Relaxed structures: Cmcm SnSe(010) on Imma Zn2SnO4(001) [spinel (100)]

2 cells of SnSe(010) on 1 of Zn2SnO4(001), with [10-1] along [100]; the film is strained by +4.0% and −0.3% in the plane and −0.6% along its normal. The learned potential PET-MAD placed the film on the substrate, for up to three pairs of terminations. DFT then relaxed up to 6 Å on each side of the interface, with the rest of the substrate held and the rest of the film rigid, and the same atoms of each slab alone.

The strained slab of Cmcm SnSe(010) alone (16 Se and 16 Sn atoms), relaxed in r2SCAN+rVV10:
32
Lattice="5.9844 0 0 0 6.236 0 0 0 33.6" pbc="T T F"
Sn 4.464 1.485 6.564
Sn 1.472 4.862 6.578
Se 1.674 1.413 6.831
Se 4.662 4.944 6.836
Se 4.661 1.812 9.242
Se 1.664 4.553 9.256
Sn 1.437 1.743 9.519
Sn 4.43 4.601 9.528
Sn 3.105 2.94 12.427
Sn 0.112 6.058 12.427
Se 3.274 0.097 12.698
Se 0.282 3.215 12.698
Se 0.28 0.096 15.122
Se 3.273 3.214 15.122
Sn 0.119 2.935 15.394
Sn 3.111 6.053 15.394
Sn 4.601 1.381 18.26
Sn 1.609 4.499 18.26
Se 1.778 1.656 18.531
Se 4.77 4.774 18.531
Se 4.769 1.655 20.955
Se 1.776 4.773 20.955
Sn 1.615 1.376 21.226
Sn 4.607 4.494 21.226
Sn 3.097 2.933 24.116
Sn 0.105 6.051 24.116
Se 3.278 0.116 24.384
Se 0.285 3.234 24.384
Se 0.287 0.118 26.803
Se 3.28 3.236 26.803
Sn 0.144 2.94 27.073
Sn 3.136 6.058 27.073

The interface (48 O, 16 Se, 28 Sn and 24 Zn atoms), relaxed in r2SCAN+rVV10:
116
Lattice="5.9844 0 0 0 6.236 0 0 0 60.48" pbc="T T F"
Zn 2.978 4.676 6.648
O 5.98 0.123 6.897
O 5.983 2.992 6.898
Zn 1.309 1.557 7.039
Zn 4.669 1.558 7.033
O 2.989 0.202 7.087
O 2.989 2.913 7.085
Zn 5.981 4.676 7.763
O 1.63 4.675 9.122
O 4.353 4.677 9.126
Sn 2.992 0.018 9.197
O 1.607 1.558 9.198
O 4.376 1.558 9.199
Sn 2.992 3.098 9.195
Zn 0.001 1.558 10.397
O 2.992 3.232 11.229
O 2.992 6.123 11.229
Zn 1.496 4.677 11.323
Zn 4.488 4.677 11.323
O 0 3.224 11.45
O 0 6.13 11.45
Zn 2.992 1.559 12.266
Sn 0 0 13.488
O 1.399 1.559 13.494
O 4.585 1.559 13.494
Sn 0 3.118 13.488
O 1.399 4.677 13.483
O 4.585 4.677 13.483
Zn 2.992 4.677 14.71
O 0 0.106 15.526
O 0 3.013 15.526
Zn 1.496 1.559 15.653
Zn 4.488 1.559 15.653
O 2.992 0.106 15.78
O 2.992 3.013 15.78
Zn 0 4.677 16.596
Sn 2.992 0 17.818
O 1.593 1.559 17.812
O 4.391 1.559 17.812
Sn 2.992 3.118 17.818
O 1.593 4.677 17.824
O 4.391 4.677 17.824
Zn 0 1.559 19.04
O 2.992 3.224 19.856
O 2.992 6.13 19.856
Zn 1.496 4.677 19.983
Zn 4.488 4.677 19.983
O 0 3.224 20.11
O 0 6.13 20.11
Zn 2.992 1.559 20.926
Sn 0 0 22.148
Sn 0 3.118 22.148
O 1.399 4.677 22.142
O 4.585 4.677 22.142
O 1.399 1.559 22.154
O 4.585 1.559 22.154
Zn 2.992 4.677 23.37
O 0 0.106 24.186
O 0 3.013 24.186
Zn 1.496 1.559 24.313
Zn 4.488 1.559 24.313
O 2.992 0.106 24.44
O 2.992 3.013 24.44
Zn 0 4.677 25.256
Sn 2.992 0 26.468
O 1.596 1.559 26.471
O 4.388 1.559 26.471
Sn 2.992 3.12 26.472
O 1.596 4.679 26.476
O 4.39 4.679 26.474
Zn 0 1.561 27.697
O 2.997 3.236 28.506
O 2.997 6.12 28.502
Zn 1.499 4.683 28.628
Zn 4.5 4.682 28.614
O 0.005 3.247 28.738
O 0.006 6.122 28.765
Zn 2.99 1.552 29.555
O 1.39 1.582 30.735
O 4.593 1.582 30.729
Sn 5.969 0.04 30.792
Sn 5.979 3.086 30.766
O 1.393 4.665 30.824
O 4.609 4.676 30.815
Sn 2.984 4.03 32.314
Se 0.151 3.211 33.512
Se 3.058 0.285 33.581
Sn 0.44 0.592 33.567
Se 3.026 3.298 36.042
Se 5.967 0.178 36.081
Sn 3.06 5.982 36.267
Sn 5.609 3.076 36.395
Sn 4.519 1.576 39.176
Sn 1.527 4.694 39.176
Se 1.696 1.851 39.447
Se 4.689 4.969 39.447
Se 4.687 1.849 41.871
Se 1.695 4.967 41.871
Sn 1.533 1.571 42.143
Sn 4.526 4.689 42.143
Sn 0.031 0.017 45.009
Sn 3.023 3.135 45.009
Se 3.192 0.292 45.28
Se 0.2 3.41 45.28
Se 0.199 0.29 47.704
Se 3.191 3.408 47.704
Sn 3.03 0.011 47.975
Sn 0.037 3.13 47.975
Sn 4.512 1.568 50.865
Sn 1.52 4.686 50.865
Se 1.7 1.869 51.133
Se 4.692 4.987 51.133
Se 4.694 1.871 53.552
Se 1.702 4.989 53.552
Sn 1.559 1.575 53.822
Sn 4.551 4.693 53.822
